Relaxed crystal structures

Hg3AsSe4I (P63mc), relaxed in r2SCAN+D4:
{"group": "P6_3mc", "cell": {"a": 7.762, "c": 10.13}, "sites": [["Hg", "6c", 0.4967, 0.5033, 0], ["As", "2a", 0, 0, 0.0092], ["Se", "2b", "1/3", "2/3", 0.135], ["Se", "6c", 0.151, 0.849, 0.3799], ["I", "2b", "1/3", "2/3", 0.7191]]}

Hg3AsSe4Br (P63mc), relaxed in r2SCAN+D4:
{"group": "P6_3mc", "cell": {"a": 7.778, "c": 9.568}, "sites": [["Hg", "6c", 0.4973, 0.5027, 0], ["As", "2a", 0, 0, 0.0178], ["Se", "2b", "1/3", "2/3", 0.1395], ["Se", "6c", 0.1498, 0.8502, 0.3786], ["Br", "2b", "1/3", "2/3", 0.7157]]}

Cd3AsSe4Br (P63mc), relaxed in r2SCAN+D4:
{"group": "P6_3mc", "cell": {"a": 7.783, "c": 9.485}, "sites": [["Cd", "6c", 0.5029, 0.4971, 0], ["As", "2a", 0, 0, 0.0113], ["Se", "2b", "1/3", "2/3", 0.1273], ["Se", "6c", 0.15, 0.85, 0.3717], ["Br", "2b", "1/3", "2/3", 0.703]]}

CdZnAsBr7 (P63mc), relaxed in r2SCAN+D4:
{"group": "P6_3mc", "cell": {"a": 7.613, "c": 13.193}, "sites": [["Cd", "2b", "1/3", "2/3", 0], ["Zn", "2b", "1/3", "2/3", 0.4937], ["As", "2a", 0, 0, 0.062], ["Br", "2b", "1/3", "2/3", 0.6665], ["Br", "6c", 0.1551, 0.8449, 0.1528], ["Br", "6c", 0.5059, 0.4941, 0.9]]}

LiAlAsCl7 (P63mc), relaxed in r2SCAN+D4:
{"group": "P6_3mc", "cell": {"a": 7.088, "c": 12.357}, "sites": [["Li", "2b", "1/3", "2/3", 0], ["Al", "2b", "1/3", "2/3", 0.4585], ["As", "2a", 0, 0, 0.0545], ["Cl", "2b", "1/3", "2/3", 0.6283], ["Cl", "6c", 0.1545, 0.8455, 0.1434], ["Cl", "6c", 0.5035, 0.4965, 0.8926]]}

LiAlAsCl7 (P63mc), relaxed in r2SCAN+D4:
{"group": "P6_3mc", "cell": {"a": 7.314, "c": 12.546}, "sites": [["Li", "2b", "1/3", "2/3", 0.8277], ["Al", "2b", "1/3", "2/3", 0.47], ["As", "2a", 0, 0, 0.0901], ["Cl", "2b", "1/3", "2/3", 0.6405], ["Cl", "6c", 0.1508, 0.8492, 0.1738], ["Cl", "6c", 0.5059, 0.4941, 0.9177]]}

LiAlAsCl7 (P63mc), relaxed in r2SCAN+D4:
{"group": "P6_3mc", "cell": {"a": 7.111, "c": 12.744}, "sites": [["Li", "2b", "1/3", "2/3", 0], ["Al", "2a", 0, 0, 0.9661], ["As", "2b", "1/3", "2/3", 0.2489], ["Cl", "2a", 0, 0, 0.1306], ["Cl", "6c", 0.4858, 0.5142, 0.1606], ["Cl", "6c", 0.1623, 0.8377, 0.9006]]}

LiAlAsCl7 (P63mc), relaxed in r2SCAN+D4:
{"group": "P6_3mc", "cell": {"a": 7.171, "c": 14.27}, "sites": [["Li", "2b", "1/3", "2/3", 0], ["Al", "2b", "1/3", "2/3", 0.4756], ["As", "2b", "1/3", "2/3", 0.2206], ["Cl", "2b", "1/3", "2/3", 0.6222], ["Cl", "6c", 0.1807, 0.8193, 0.1427], ["Cl", "6c", 0.5062, 0.4938, 0.9146]]}

LiGaAsCl7 (P63mc), relaxed in r2SCAN+D4:
{"group": "P6_3mc", "cell": {"a": 7.127, "c": 12.743}, "sites": [["Li", "2b", "1/3", "2/3", 0], ["Ga", "2a", 0, 0, 0.968], ["As", "2b", "1/3", "2/3", 0.2479], ["Cl", "2a", 0, 0, 0.1351], ["Cl", "6c", 0.4855, 0.5145, 0.1594], ["Cl", "6c", 0.164, 0.836, 0.899]]}

Li6AsI3 (P63mc), relaxed in r2SCAN+D4:
{"group": "P6_3mc", "cell": {"a": 4.386, "c": 31.088}, "sites": [["As", "2a", 0, 0, 0], ["Li", "2b", "1/3", "2/3", 0.5022], ["Li", "2b", "1/3", "2/3", 0.0478], ["I", "2b", "1/3", "2/3", 0.136], ["Li", "2a", 0, 0, 0.1673], ["I", "2a", 0, 0, 0.2565], ["Li", "2b", "1/3", "2/3", 0.788], ["I", "2b", "1/3", "2/3", 0.8774], ["Li", "2a", 0, 0, 0.4161], ["Li", "2b", "1/3", "2/3", 0.9674]]}

Li6AsI3 (P63mc), relaxed in r2SCAN+D4:
{"group": "P6_3mc", "cell": {"a": 4.438, "c": 29.997}, "sites": [["As", "2a", 0, 0, 0], ["Li", "2b", "1/3", "2/3", 0.5012], ["Li", "2b", "1/3", "2/3", 0.0418], ["I", "2b", "1/3", "2/3", 0.1287], ["Li", "2a", 0, 0, 0.0967], ["I", "2a", 0, 0, 0.2485], ["Li", "2b", "1/3", "2/3", 0.7695], ["I", "2b", "1/3", "2/3", 0.8728], ["Li", "2a", 0, 0, 0.4082], ["Li", "2b", "1/3", "2/3", 0.9611]]}

Li6AsSeI (P63mc), relaxed in r2SCAN:
{"group": "P6_3mc", "cell": {"a": 4.313, "c": 22.82}, "sites": [["As", "2a", 0, 0, 0], ["Li", "2b", "1/3", "2/3", 0.5039], ["Li", "2b", "1/3", "2/3", 0.059], ["Se", "2b", "1/3", "2/3", 0.1659], ["Li", "2a", 0, 0, 0.1277], ["Li", "2b", "1/3", "2/3", 0.7026], ["I", "2b", "1/3", "2/3", 0.8317], ["Li", "2a", 0, 0, 0.3825], ["Li", "2b", "1/3", "2/3", 0.9514]]}

AgAlAsCl7 (P63mc), relaxed in r2SCAN:
{"group": "P6_3mc", "cell": {"a": 7.253, "c": 13.026}, "sites": [["Ag", "2b", "1/3", "2/3", 0], ["Al", "2b", "1/3", "2/3", 0.4364], ["As", "2a", 0, 0, 0.0476], ["Cl", "2b", "1/3", "2/3", 0.5981], ["Cl", "6c", 0.1517, 0.8483, 0.1313], ["Cl", "6c", 0.5067, 0.4933, 0.8754]]}

LiAlAsCl7 (P63mc), relaxed in r2SCAN:
{"group": "P6_3mc", "cell": {"a": 7.179, "c": 13.065}, "sites": [["Li", "2b", "1/3", "2/3", 0], ["Al", "2a", 0, 0, 0.9676], ["As", "2b", "1/3", "2/3", 0.2475], ["Cl", "2a", 0, 0, 0.1281], ["Cl", "6c", 0.4846, 0.5154, 0.1618], ["Cl", "6c", 0.1614, 0.8386, 0.9042]]}

AgAlAsCl7 (P63mc), relaxed in r2SCAN+D4:
{"group": "P6_3mc", "cell": {"a": 7.235, "c": 12.438}, "sites": [["Ag", "2b", "1/3", "2/3", 0], ["Al", "2b", "1/3", "2/3", 0.4349], ["As", "2a", 0, 0, 0.0428], ["Cl", "2b", "1/3", "2/3", 0.604], ["Cl", "6c", 0.1512, 0.8488, 0.1317], ["Cl", "6c", 0.5067, 0.4933, 0.8701]]}
